Relaxed structures from a DFT study of Si on Mo's site in free-standing monolayer MoSi2N4

They can include metastable forms and reference structures, such as a clean host or a free molecule. Learned potentials proposed many of the starting structures, and made any amorphous part.

A slab (Mo35N144Si73), relaxed in r2SCAN+rVV10:
252
Lattice="17.3378 0 0 -8.6689 15.015 0 0 0 23" pbc="T T F"
N 4.334 0.835 8.027
N 7.224 0.834 8.025
N 10.114 0.834 8.025
N 13.004 0.835 8.027
N 2.89 3.336 8.027
N 5.779 3.337 8.025
N 8.669 3.337 8.026
N 11.558 3.337 8.025
N 14.448 3.336 8.027
N -1.444 5.835 8.027
N 1.444 5.835 8.027
N 4.334 5.839 8.025
N 7.224 5.839 8.026
N 10.114 5.839 8.026
N 13.004 5.839 8.025
N -2.89 8.342 8.025
N 0 8.341 8.026
N 2.89 8.342 8.025
N 5.779 8.342 8.025
N 8.669 8.341 8.025
N 11.559 8.342 8.025
N -4.338 10.847 8.027
N -1.446 10.845 8.026
N 1.446 10.845 8.026
N 4.338 10.848 8.027
N 7.224 10.844 8.027
N 10.113 10.844 8.028
N -2.894 13.348 8.027
N 0 13.347 8.025
N 2.894 13.348 8.027
N 1.442 0.832 8.05
N 15.896 0.832 8.05
N 0 3.319 8.064
N -5.794 13.355 8.064
N 5.794 13.355 8.065
N 8.669 13.351 8.05
Si 2.887 1.667 8.521
Si 5.779 1.669 8.521
Si 8.669 1.668 8.521
Si 11.559 1.669 8.521
Si 14.451 1.667 8.522
Si -1.445 4.166 8.528
Si 1.445 4.166 8.528
Si 4.334 4.171 8.521
Si 7.224 4.171 8.521
Si 10.114 4.171 8.521
Si 13.003 4.171 8.521
Si -2.889 6.672 8.521
Si 0 6.671 8.522
Si 2.889 6.672 8.521
Si 5.779 6.674 8.521
Si 8.669 6.674 8.521
Si 11.559 6.674 8.521
Si -4.335 9.177 8.521
Si -1.445 9.176 8.521
Si 1.445 9.176 8.521
Si 4.335 9.177 8.521
Si 7.224 9.176 8.521
Si 10.113 9.176 8.521
Si -5.784 11.681 8.528
Si -2.892 11.68 8.522
Si 0 11.679 8.521
Si 2.892 11.68 8.522
Si 5.784 11.68 8.528
Si 8.669 11.682 8.522
Si -4.339 14.184 8.528
Si -1.446 14.181 8.521
Si 1.446 14.181 8.521
Si 4.338 14.184 8.528
Si 0 1.653 8.584
Si -7.237 14.189 8.584
Si 7.237 14.188 8.584
N 0 1.581 10.323
N 2.894 1.671 10.256
N 5.782 1.669 10.255
N 8.669 1.668 10.256
N 11.556 1.669 10.255
N 14.444 1.671 10.256
N -1.446 4.171 10.262
N 1.446 4.17 10.262
N 4.336 4.174 10.255
N 7.224 4.171 10.256
N 10.113 4.171 10.256
N 13.002 4.173 10.255
N -2.889 6.674 10.255
N 0 6.676 10.256
N 2.889 6.674 10.255
N 5.779 6.674 10.256
N 8.669 6.673 10.256
N 11.559 6.674 10.256
N -4.334 9.176 10.255
N -1.445 9.176 10.256
N 1.445 9.176 10.256
N 4.333 9.176 10.255
N 7.223 9.173 10.255
N 10.115 9.173 10.255
N -5.78 11.677 10.262
N -2.888 11.677 10.256
N 0 11.678 10.256
N 2.888 11.677 10.256
N 5.78 11.678 10.262
N 8.669 11.674 10.256
N -7.299 14.224 10.323
N -4.334 14.182 10.262
N -1.444 14.18 10.255
N 1.444 14.18 10.255
N 4.334 14.182 10.262
N 7.298 14.224 10.323
Si 0 0 11.5
Mo 2.897 0.006 11.5
Mo 5.782 0.002 11.5
Mo 8.669 -0.001 11.5
Mo 11.556 0.002 11.5
Mo 14.44 0.005 11.5
Mo 1.454 2.506 11.5
Mo 4.337 2.504 11.5
Mo 7.226 2.502 11.5
Mo 10.112 2.502 11.5
Mo 13.001 2.504 11.5
Mo 15.884 2.506 11.5
Mo 0 5.006 11.5
Mo 2.893 5.006 11.5
Mo 5.78 5.007 11.5
Mo 8.669 5.005 11.5
Mo 11.558 5.007 11.5
Mo 14.445 5.006 11.5
Mo -4.333 7.508 11.5
Mo -1.444 7.509 11.5
Mo 1.444 7.509 11.5
Mo 4.333 7.508 11.5
Mo 7.223 7.506 11.5
Mo 10.115 7.506 11.5
Mo -2.889 10.01 11.5
Mo 0 10.01 11.5
Mo 2.888 10.01 11.5
Mo 5.78 10.006 11.5
Mo 8.669 10.007 11.5
Mo 11.558 10.007 11.5
Mo -4.334 12.512 11.5
Mo -1.444 12.511 11.5
Mo 1.444 12.511 11.5
Mo 4.334 12.512 11.5
Mo 7.225 12.503 11.5
Mo 10.113 12.503 11.5
N 0 1.582 12.677
N 2.894 1.671 12.744
N 5.782 1.669 12.745
N 8.669 1.668 12.744
N 11.556 1.669 12.745
N 14.444 1.671 12.744
N -1.446 4.171 12.738
N 1.446 4.17 12.738
N 4.336 4.174 12.745
N 7.224 4.171 12.744
N 10.113 4.171 12.744
N 13.002 4.173 12.745
N -2.889 6.674 12.744
N 0 6.676 12.744
N 2.889 6.674 12.745
N 5.779 6.674 12.744
N 8.669 6.673 12.744
N 11.559 6.674 12.744
N -4.334 9.176 12.744
N -1.445 9.176 12.744
N 1.445 9.176 12.744
N 4.333 9.176 12.745
N 7.223 9.173 12.745
N 10.115 9.173 12.745
N -5.78 11.677 12.738
N -2.888 11.677 12.744
N 0 11.678 12.744
N 2.888 11.677 12.744
N 5.78 11.677 12.738
N 8.669 11.674 12.744
N -7.3 14.225 12.677
N -4.334 14.182 12.738
N -1.444 14.18 12.744
N 1.444 14.18 12.744
N 4.334 14.182 12.738
N 7.299 14.224 12.677
Si 0 1.653 14.416
Si -7.238 14.189 14.416
Si 7.237 14.189 14.416
Si 2.887 1.667 14.479
Si 5.779 1.669 14.479
Si 8.669 1.668 14.479
Si 11.559 1.669 14.479
Si 14.451 1.667 14.478
Si -1.445 4.166 14.472
Si 1.445 4.166 14.472
Si 4.334 4.171 14.479
Si 7.224 4.171 14.479
Si 10.114 4.171 14.479
Si 13.003 4.171 14.479
Si -2.889 6.672 14.479
Si 0 6.671 14.478
Si 2.889 6.672 14.479
Si 5.779 6.674 14.479
Si 8.669 6.674 14.479
Si 11.559 6.674 14.479
Si -4.335 9.177 14.479
Si -1.445 9.176 14.479
Si 1.445 9.176 14.479
Si 4.335 9.177 14.479
Si 7.224 9.176 14.479
Si 10.113 9.176 14.479
Si -5.784 11.681 14.472
Si -2.892 11.68 14.478
Si 0 11.679 14.479
Si 2.892 11.68 14.478
Si 5.784 11.681 14.472
Si 8.669 11.682 14.478
Si -4.339 14.184 14.472
Si -1.446 14.181 14.479
Si 1.446 14.181 14.479
Si 4.338 14.184 14.472
N 1.441 0.832 14.95
N 15.896 0.832 14.95
N 0 3.319 14.936
N -5.794 13.356 14.936
N 5.794 13.355 14.935
N 8.669 13.351 14.95
N 4.334 0.835 14.973
N 7.224 0.834 14.975
N 10.114 0.834 14.975
N 13.004 0.835 14.972
N 2.89 3.336 14.973
N 5.779 3.337 14.975
N 8.669 3.337 14.974
N 11.558 3.337 14.975
N 14.448 3.336 14.972
N -1.444 5.835 14.973
N 1.444 5.835 14.973
N 4.334 5.839 14.975
N 7.224 5.839 14.974
N 10.114 5.839 14.974
N 13.004 5.839 14.975
N -2.89 8.342 14.975
N 0 8.341 14.974
N 2.89 8.342 14.975
N 5.779 8.342 14.975
N 8.669 8.341 14.975
N 11.559 8.342 14.975
N -4.338 10.848 14.972
N -1.446 10.845 14.974
N 1.446 10.845 14.974
N 4.338 10.848 14.973
N 7.224 10.844 14.973
N 10.113 10.844 14.972
N -2.894 13.348 14.972
N 0 13.347 14.975
N 2.894 13.348 14.973

A slab (Mo35N144Si73, charge +1, net moment 1 μB), relaxed in r2SCAN+rVV10:
252
Lattice="17.3378 0 0 -8.6689 15.015 0 0 0 23" pbc="T T F"
N 4.333 0.835 8.032
N 7.223 0.834 8.029
N 10.114 0.834 8.029
N 13.004 0.835 8.033
N 2.889 3.335 8.033
N 5.779 3.337 8.028
N 8.668 3.336 8.029
N 11.558 3.337 8.028
N 14.448 3.335 8.033
N -1.444 5.834 8.032
N 1.443 5.834 8.03
N 4.334 5.839 8.028
N 7.223 5.839 8.029
N 10.113 5.839 8.029
N 13.003 5.839 8.029
N -2.89 8.341 8.029
N -0.001 8.34 8.03
N 2.889 8.341 8.029
N 5.779 8.342 8.028
N 8.668 8.341 8.028
N 11.558 8.342 8.029
N -4.338 10.847 8.03
N -1.447 10.845 8.031
N 1.445 10.845 8.03
N 4.337 10.847 8.03
N 7.225 10.845 8.033
N 10.112 10.844 8.032
N -2.895 13.348 8.031
N 0 13.347 8.029
N 2.894 13.348 8.031
N 1.442 0.832 8.054
N 15.896 0.832 8.055
N 0 3.318 8.069
N 8.669 13.35 8.053
N -5.796 13.356 8.069
N 5.795 13.356 8.068
Si 2.887 1.667 8.517
Si 5.78 1.67 8.518
Si 8.668 1.668 8.518
Si 11.557 1.67 8.517
Si 14.45 1.667 8.516
Si -1.446 4.167 8.522
Si 1.445 4.168 8.521
Si 4.336 4.171 8.518
Si 7.224 4.171 8.519
Si 10.113 4.171 8.519
Si 13.001 4.171 8.518
Si -2.89 6.672 8.518
Si 0 6.672 8.519
Si 2.889 6.672 8.518
Si 5.779 6.673 8.518
Si 8.668 6.672 8.519
Si 11.558 6.673 8.518
Si -4.335 9.176 8.518
Si -1.445 9.176 8.519
Si 1.444 9.176 8.519
Si 4.334 9.176 8.518
Si 7.224 9.174 8.517
Si 10.113 9.173 8.518
Si -5.783 11.679 8.52
Si -2.891 11.679 8.519
Si 0 11.678 8.519
Si 2.89 11.679 8.519
Si 5.782 11.679 8.521
Si 8.669 11.68 8.517
Si -4.337 14.183 8.52
Si -1.446 14.181 8.518
Si 1.445 14.181 8.518
Si 4.336 14.183 8.522
Si 0.001 1.652 8.575
Si -7.239 14.189 8.577
Si 7.238 14.187 8.574
N 0.004 1.581 10.323
N 2.893 1.665 10.261
N 5.782 1.67 10.256
N 8.669 1.669 10.256
N 11.555 1.669 10.255
N 14.444 1.671 10.259
N -1.448 4.17 10.261
N 1.446 4.173 10.26
N 4.337 4.173 10.255
N 7.224 4.171 10.256
N 10.113 4.171 10.256
N 13 4.173 10.255
N -2.89 6.674 10.256
N 0 6.674 10.257
N 2.889 6.674 10.256
N 5.778 6.673 10.255
N 8.669 6.673 10.256
N 11.558 6.673 10.256
N -4.334 9.175 10.255
N -1.446 9.175 10.256
N 1.444 9.176 10.256
N 4.333 9.175 10.256
N 7.223 9.172 10.255
N 10.113 9.172 10.256
N -5.78 11.675 10.259
N -2.89 11.678 10.257
N -0.001 11.679 10.256
N 2.888 11.678 10.256
N 5.778 11.676 10.259
N 8.674 11.676 10.261
N -7.308 14.229 10.324
N -4.332 14.183 10.259
N -1.444 14.18 10.255
N 1.444 14.181 10.256
N 4.333 14.184 10.261
N 7.301 14.221 10.322
Mo 2.914 -0.001 11.5
Mo 5.784 0.003 11.5
Mo 8.668 -0.001 11.5
Mo 11.553 0.003 11.5
Mo 14.43 0.001 11.5
Mo -1.455 2.517 11.5
Mo 1.449 2.523 11.5
Mo 4.338 2.505 11.5
Mo 7.226 2.503 11.5
Mo 10.111 2.503 11.5
Mo 12.999 2.505 11.5
Mo -0.001 5.006 11.5
Mo 2.895 5.008 11.5
Mo 5.78 5.007 11.5
Mo 8.668 5.005 11.5
Mo 11.556 5.007 11.5
Mo 14.442 5.008 11.5
Mo -4.334 7.508 11.5
Mo -1.445 7.508 11.5
Mo 1.444 7.509 11.5
Mo 4.333 7.508 11.5
Mo 7.223 7.505 11.5
Mo 10.114 7.504 11.5
Mo -2.89 10.009 11.5
Mo -0.001 10.01 11.5
Mo 2.888 10.01 11.5
Mo 5.779 10.003 11.5
Mo 8.668 10.005 11.5
Mo 11.559 10.004 11.5
Mo -7.212 12.491 11.5
Mo -4.335 12.512 11.5
Mo -1.445 12.512 11.5
Mo 1.444 12.512 11.5
Mo 4.332 12.512 11.5
Mo 7.208 12.498 11.5
Si -8.667 15.012 11.5
N 0.004 1.582 12.678
N 2.894 1.665 12.739
N 5.782 1.67 12.744
N 8.669 1.669 12.744
N 11.555 1.669 12.745
N 14.444 1.67 12.741
N -1.448 4.17 12.739
N 1.446 4.173 12.741
N 4.337 4.173 12.745
N 7.224 4.171 12.744
N 10.113 4.171 12.744
N 13 4.173 12.745
N -2.89 6.674 12.744
N 0 6.674 12.743
N 2.889 6.674 12.744
N 5.779 6.673 12.745
N 8.669 6.673 12.744
N 11.558 6.673 12.744
N -4.334 9.175 12.745
N -1.446 9.176 12.743
N 1.444 9.176 12.744
N 4.333 9.175 12.744
N 7.223 9.172 12.745
N 10.113 9.172 12.744
N -5.78 11.675 12.741
N -2.89 11.678 12.743
N 0 11.679 12.743
N 2.888 11.678 12.743
N 5.778 11.676 12.74
N 8.673 11.676 12.739
N -7.308 14.229 12.676
N -4.332 14.183 12.741
N -1.444 14.18 12.745
N 1.444 14.181 12.744
N 4.333 14.184 12.739
N 7.301 14.221 12.677
Si 0.001 1.653 14.426
Si -7.238 14.189 14.423
Si 7.238 14.188 14.425
Si 2.888 1.667 14.483
Si 5.78 1.67 14.482
Si 8.669 1.668 14.482
Si 11.557 1.67 14.482
Si 14.45 1.667 14.485
Si -1.446 4.167 14.478
Si 1.445 4.168 14.48
Si 4.336 4.171 14.483
Si 7.224 4.171 14.481
Si 10.113 4.171 14.481
Si 13.001 4.171 14.482
Si -2.89 6.672 14.482
Si 0 6.672 14.481
Si 2.889 6.673 14.482
Si 5.779 6.673 14.482
Si 8.668 6.672 14.481
Si 11.558 6.673 14.482
Si -4.335 9.176 14.482
Si -1.445 9.176 14.481
Si 1.444 9.176 14.481
Si 4.335 9.176 14.482
Si 7.224 9.174 14.482
Si 10.113 9.174 14.482
Si -5.783 11.679 14.48
Si -2.891 11.679 14.48
Si 0 11.679 14.481
Si 2.89 11.679 14.481
Si 5.782 11.679 14.479
Si 8.669 11.681 14.483
Si -4.337 14.183 14.48
Si -1.446 14.181 14.482
Si 1.445 14.181 14.482
Si 4.337 14.184 14.478
N 1.442 0.832 14.947
N 15.896 0.832 14.945
N -0.001 3.318 14.932
N -5.796 13.356 14.931
N 5.795 13.356 14.931
N 8.669 13.35 14.946
N 4.333 0.835 14.968
N 7.223 0.834 14.971
N 10.114 0.834 14.971
N 13.004 0.835 14.967
N 2.889 3.335 14.967
N 5.779 3.337 14.972
N 8.669 3.336 14.971
N 11.558 3.337 14.972
N 14.448 3.335 14.968
N -1.444 5.834 14.969
N 1.443 5.834 14.97
N 4.334 5.839 14.972
N 7.223 5.839 14.971
N 10.114 5.839 14.971
N 13.003 5.839 14.971
N -2.89 8.341 14.971
N -0.001 8.34 14.97
N 2.889 8.342 14.971
N 5.779 8.342 14.971
N 8.668 8.341 14.971
N 11.558 8.342 14.971
N -4.338 10.848 14.969
N -1.446 10.845 14.969
N 1.445 10.845 14.969
N 4.337 10.848 14.969
N 7.225 10.845 14.966
N 10.112 10.844 14.967
N -2.895 13.348 14.969
N 0 13.347 14.971
N 2.894 13.348 14.968

A slab (Mo35N144Si73, charge +1, net moment 3 μB), relaxed in r2SCAN+rVV10:
252
Lattice="17.3378 0 0 -8.6689 15.015 0 0 0 23" pbc="T T F"
N 4.333 0.835 8.032
N 7.223 0.834 8.028
N 10.113 0.834 8.028
N 13.004 0.835 8.032
N 2.89 3.335 8.032
N 5.779 3.337 8.028
N 8.668 3.336 8.028
N 11.558 3.337 8.028
N 14.447 3.335 8.033
N -1.444 5.835 8.029
N 1.443 5.835 8.029
N 4.334 5.839 8.028
N 7.223 5.839 8.028
N 10.113 5.839 8.028
N 13.003 5.839 8.028
N -2.89 8.341 8.028
N -0.001 8.34 8.03
N 2.889 8.342 8.028
N 5.779 8.342 8.028
N 8.668 8.341 8.028
N 11.558 8.342 8.028
N -4.338 10.847 8.029
N -1.446 10.844 8.029
N 1.445 10.844 8.029
N 4.337 10.847 8.029
N 7.225 10.844 8.032
N 10.112 10.844 8.032
N -2.894 13.348 8.029
N 0 13.346 8.028
N 2.893 13.348 8.029
N 1.441 0.832 8.054
N 15.895 0.832 8.054
N -0.001 3.317 8.068
N 8.668 13.35 8.054
N -5.797 13.356 8.068
N 5.796 13.356 8.069
Si 2.888 1.667 8.516
Si 5.781 1.67 8.517
Si 8.668 1.668 8.517
Si 11.556 1.67 8.517
Si 14.449 1.667 8.516
Si -1.446 4.168 8.519
Si 1.445 4.168 8.519
Si 4.336 4.171 8.517
Si 7.224 4.171 8.518
Si 10.112 4.171 8.518
Si 13.001 4.171 8.517
Si -2.89 6.673 8.517
Si -0.001 6.672 8.519
Si 2.889 6.673 8.517
Si 5.779 6.673 8.517
Si 8.668 6.672 8.518
Si 11.558 6.673 8.517
Si -4.335 9.176 8.517
Si -1.445 9.176 8.518
Si 1.444 9.176 8.518
Si 4.334 9.176 8.517
Si 7.224 9.173 8.517
Si 10.113 9.173 8.517
Si -5.783 11.679 8.519
Si -2.891 11.679 8.518
Si -0.001 11.678 8.518
Si 2.89 11.679 8.519
Si 5.782 11.679 8.52
Si 8.668 11.68 8.516
Si -4.337 14.183 8.519
Si -1.446 14.181 8.517
Si 1.445 14.181 8.517
Si 4.336 14.183 8.52
Si 0 1.652 8.575
Si -7.239 14.189 8.576
Si 7.238 14.189 8.576
N 0 1.575 10.323
N 2.892 1.67 10.26
N 5.783 1.67 10.255
N 8.668 1.668 10.255
N 11.554 1.67 10.255
N 14.444 1.67 10.261
N -1.448 4.172 10.258
N 1.447 4.172 10.258
N 4.337 4.173 10.255
N 7.224 4.171 10.256
N 10.112 4.171 10.256
N 13 4.173 10.255
N -2.89 6.674 10.255
N -0.001 6.673 10.257
N 2.889 6.674 10.255
N 5.779 6.673 10.255
N 8.668 6.672 10.256
N 11.558 6.673 10.255
N -4.334 9.175 10.255
N -1.445 9.176 10.256
N 1.444 9.176 10.256
N 4.333 9.175 10.255
N 7.223 9.171 10.255
N 10.114 9.171 10.255
N -5.78 11.675 10.258
N -2.89 11.678 10.256
N -0.001 11.678 10.256
N 2.889 11.678 10.256
N 5.779 11.675 10.258
N 8.668 11.674 10.261
N -7.306 14.227 10.323
N -4.332 14.183 10.257
N -1.444 14.18 10.255
N 1.443 14.18 10.255
N 4.331 14.182 10.258
N 7.304 14.227 10.324
Si 0 -0.001 11.5
Mo 5.785 0.002 11.5
Mo 8.668 -0.001 11.5
Mo 11.552 0.002 11.5
Mo -1.455 2.525 11.5
Mo 1.454 2.525 11.5
Mo 4.34 2.506 11.5
Mo 7.226 2.503 11.5
Mo 10.11 2.503 11.5
Mo 12.997 2.506 11.5
Mo -0.001 5.005 11.5
Mo 2.894 5.009 11.5
Mo 5.781 5.007 11.5
Mo 8.668 5.005 11.5
Mo 11.556 5.007 11.5
Mo 14.442 5.008 11.5
Mo -4.334 7.508 11.5
Mo -1.446 7.508 11.5
Mo 1.444 7.508 11.5
Mo 4.333 7.508 11.5
Mo 7.223 7.505 11.5
Mo 10.114 7.505 11.5
Mo -2.889 10.009 11.5
Mo -0.001 10.01 11.5
Mo 2.888 10.009 11.5
Mo 5.778 10.003 11.5
Mo 8.668 10.003 11.5
Mo 11.559 10.003 11.5
Mo -7.21 12.492 11.5
Mo -4.335 12.512 11.5
Mo -1.444 12.512 11.5
Mo 1.443 12.512 11.5
Mo 4.334 12.512 11.5
Mo 7.209 12.492 11.5
Mo -5.755 15.012 11.5
Mo 5.754 15.012 11.5
N 0 1.575 12.676
N 2.892 1.67 12.739
N 5.783 1.67 12.745
N 8.668 1.668 12.745
N 11.554 1.67 12.745
N 14.444 1.67 12.739
N -1.448 4.172 12.742
N 1.447 4.172 12.742
N 4.337 4.173 12.745
N 7.224 4.171 12.744
N 10.112 4.171 12.744
N 12.999 4.173 12.745
N -2.89 6.674 12.745
N -0.001 6.673 12.744
N 2.889 6.674 12.745
N 5.779 6.673 12.745
N 8.668 6.672 12.744
N 11.558 6.673 12.745
N -4.334 9.175 12.745
N -1.445 9.176 12.744
N 1.444 9.176 12.744
N 4.333 9.175 12.745
N 7.223 9.172 12.745
N 10.114 9.172 12.745
N -5.78 11.675 12.742
N -2.89 11.678 12.743
N -0.001 11.678 12.744
N 2.889 11.678 12.744
N 5.779 11.675 12.742
N 8.668 11.674 12.739
N -7.306 14.227 12.676
N -4.332 14.183 12.742
N -1.444 14.18 12.745
N 1.443 14.18 12.745
N 4.331 14.182 12.742
N 7.304 14.227 12.677
Si 0 1.652 14.424
Si -7.239 14.189 14.424
Si 7.238 14.188 14.424
Si 2.888 1.667 14.483
Si 5.781 1.67 14.482
Si 8.668 1.668 14.483
Si 11.556 1.67 14.483
Si 14.449 1.667 14.484
Si -1.446 4.168 14.48
Si 1.445 4.168 14.48
Si 4.336 4.171 14.483
Si 7.224 4.171 14.482
Si 10.112 4.171 14.482
Si 13.001 4.171 14.483
Si -2.89 6.673 14.483
Si -0.001 6.672 14.482
Si 2.889 6.673 14.483
Si 5.779 6.673 14.483
Si 8.668 6.672 14.482
Si 11.558 6.673 14.483
Si -4.335 9.176 14.483
Si -1.445 9.176 14.482
Si 1.444 9.176 14.482
Si 4.334 9.176 14.483
Si 7.224 9.173 14.483
Si 10.113 9.173 14.483
Si -5.783 11.679 14.48
Si -2.891 11.679 14.481
Si -0.001 11.678 14.482
Si 2.89 11.679 14.482
Si 5.782 11.679 14.481
Si 8.668 11.68 14.483
Si -4.337 14.183 14.48
Si -1.446 14.181 14.483
Si 1.445 14.181 14.483
Si 4.336 14.183 14.481
N 1.441 0.832 14.946
N 15.895 0.832 14.946
N 0 3.317 14.931
N 8.668 13.35 14.946
N -5.797 13.356 14.931
N 5.796 13.356 14.932
N 4.333 0.835 14.967
N 7.223 0.834 14.972
N 10.113 0.834 14.972
N 13.004 0.835 14.967
N 2.89 3.335 14.968
N 5.779 3.337 14.972
N 8.668 3.336 14.972
N 11.557 3.337 14.972
N 14.447 3.335 14.967
N -1.444 5.835 14.971
N 1.443 5.835 14.971
N 4.334 5.839 14.972
N 7.223 5.839 14.972
N 10.113 5.839 14.972
N 13.003 5.839 14.972
N -2.89 8.341 14.972
N -0.001 8.34 14.971
N 2.889 8.342 14.972
N 5.779 8.342 14.972
N 8.668 8.341 14.972
N 11.558 8.342 14.972
N -4.338 10.847 14.97
N -1.446 10.845 14.97
N 1.445 10.845 14.971
N 4.337 10.847 14.971
N 7.225 10.844 14.968
N 10.112 10.844 14.968
N -2.895 13.348 14.97
N -0.001 13.346 14.972
N 2.893 13.348 14.971
